Relaxed surfaces of IrOsRe6 (P-6m2)

Miller indices refer to the conventional cell with roughly a = 5.5 Å, c = 4.4 Å. A slab's termination, or an adsorbate's site, needn't be the most stable one. Unless it was free, the lattice is the bulk crystal's, which may come from another functional.

A (0001) slab (3 Ir, 3 Os and 18 Re atoms), relaxed in r2SCAN with the first 8 atoms held:
24
Lattice="5.5228 0 0 -2.7614 4.7829 0 0 0 25.4954" pbc="T T F"
Re 1.358 0.784 11.65
Re 4.165 0.784 11.65
Ir 0 3.189 11.65
Re 2.761 3.215 11.65
Re 0 1.571 13.845
Os 2.761 1.594 13.845
Re -1.401 3.998 13.845
Re 1.401 3.998 13.845
Re 1.374 0.793 7.335
Re 4.149 0.793 7.335
Ir 0 3.189 7.275
Re 2.761 3.197 7.335
Re 0 1.563 9.389
Os 2.761 1.594 9.408
Re -1.408 4.001 9.389
Re 1.408 4.001 9.389
Re 1.353 0.781 16.1
Re 4.169 0.781 16.1
Ir 0 3.189 16.092
Re 2.761 3.22 16.1
Re 0 1.585 18.173
Os 2.761 1.594 18.2
Re -1.389 3.99 18.173
Re 1.389 3.99 18.173

A (10-10) slab (3 Ir, 3 Os and 18 Re atoms), relaxed in r2SCAN with the first 8 atoms held:
24
Lattice="4.3902 0 0 0 5.5228 0 0 0 27.2744" pbc="T T F"
Os 2.195 2.761 12.043
Re 2.195 0 12.067
Re 0 1.358 12.853
Re 0 4.165 12.853
Re 2.195 1.36 14.423
Re 2.195 4.163 14.423
Re 0 0 15.206
Ir 0 2.761 15.232
Os 2.195 0 7.358
Re 2.195 2.761 7.378
Re 0 1.409 8.082
Re 0 4.114 8.082
Re 2.195 1.413 9.631
Re 2.195 4.11 9.631
Ir 0 0 10.435
Re 0 2.761 10.41
Os 2.195 0 16.841
Re 2.195 2.761 16.848
Re 0 1.425 17.647
Re 0 4.097 17.647
Re 2.195 1.429 19.196
Re 2.195 4.094 19.196
Ir 0 0 19.933
Re 0 2.761 19.881

A (10-13) slab (8 Ir, 8 Os and 48 Re atoms), relaxed in r2SCAN with the first 24 atoms held:
64
Lattice="5.5228 0 0 2.7614 15.0053 0 0 0 25.4743" pbc="T T F"
Re 2.761 14.79 10.747
Ir 5.523 14.765 10.755
Re 1.401 5.749 11.218
Re 4.122 5.749 11.218
Re 4.165 12.466 11.458
Re 6.881 12.466 11.458
Re 5.523 3.429 11.928
Os 2.761 3.451 11.921
Re 5.523 10.216 12.146
Ir 2.761 10.192 12.154
Re 1.36 1.176 12.617
Re 4.163 1.176 12.617
Re 4.12 7.892 12.857
Re 6.926 7.892 12.857
Os 2.761 13.883 13.32
Re 5.523 13.86 13.327
Re 2.761 5.643 13.546
Ir 5.523 5.618 13.553
Re 4.163 11.607 14.016
Re 6.883 11.607 14.016
Re 1.358 3.319 14.257
Re 4.165 3.319 14.257
Re 2.761 9.287 14.726
Os 5.523 9.309 14.719
Re 4.165 11.124 7.432
Re 6.881 11.124 7.432
Re 5.523 1.982 7.854
Os 2.761 2.318 7.914
Ir 2.761 8.876 8.001
Re 5.523 8.922 8.053
Re 4.134 14.93 8.53
Re 6.911 14.93 8.53
Re 1.38 6.63 8.77
Re 4.143 6.63 8.77
Os 2.761 12.659 9.001
Re 5.523 12.587 9.068
Ir 5.523 4.364 9.33
Re 2.761 4.38 9.355
Re 4.164 10.318 9.779
Re 6.882 10.318 9.779
Re 1.333 2.018 10.071
Re 4.19 2.018 10.071
Re 2.761 7.984 10.491
Os 5.523 8.029 10.505
Ir 2.761 1.052 14.964
Re 5.523 1.095 14.967
Re 1.4 7.037 15.428
Re 4.122 7.037 15.428
Re 4.168 13.755 15.684
Re 6.877 13.755 15.684
Re 5.523 4.684 16.101
Os 2.761 4.681 16.18
Re 5.523 11.501 16.408
Ir 2.761 11.434 16.454
Re 1.369 2.44 16.725
Re 4.154 2.44 16.725
Re 4.121 9.142 16.921
Re 6.925 9.142 16.921
Re 2.761 0.164 17.42
Os 5.523 0.202 17.463
Re 2.761 6.789 17.539
Ir 5.523 7.052 17.667
Re 4.174 12.993 18.052
Re 6.872 12.993 18.052

A (10-11) slab (4 Ir, 4 Os and 24 Re atoms), relaxed in r2SCAN with the first 12 atoms held:
32
Lattice="5.5228 0 0 2.7614 6.4923 0 0 0 26.9012" pbc="T T F"
Re 2.761 2.087 11.58
Os 5.523 2.104 11.564
Ir 2.761 4.763 12.103
Re 5.523 4.782 12.085
Re 1.401 0.351 13.173
Re 4.122 0.351 13.173
Re 1.403 2.991 13.729
Re 4.12 2.991 13.729
Re 2.761 5.055 14.814
Os 5.523 5.073 14.798
Ir 5.523 1.239 15.337
Re 2.761 1.258 15.319
Re 4.152 3.65 7.476
Re 6.894 3.65 7.476
Re 5.523 5.633 8.423
Os 2.761 5.661 8.404
Ir 2.761 1.802 8.819
Re 5.523 1.821 8.827
Re 4.163 3.85 9.931
Re 6.883 3.85 9.931
Re 1.402 0.03 10.54
Re 4.121 0.03 10.54
Re 4.117 3.309 16.369
Re 6.929 3.309 16.369
Re 4.103 5.983 16.967
Re 6.943 5.983 16.967
Os 2.761 1.543 18.088
Re 5.523 1.53 18.066
Re 2.761 4.198 18.473
Ir 5.523 4.217 18.496
Re 4.12 6.233 19.432
Re 6.926 6.233 19.432
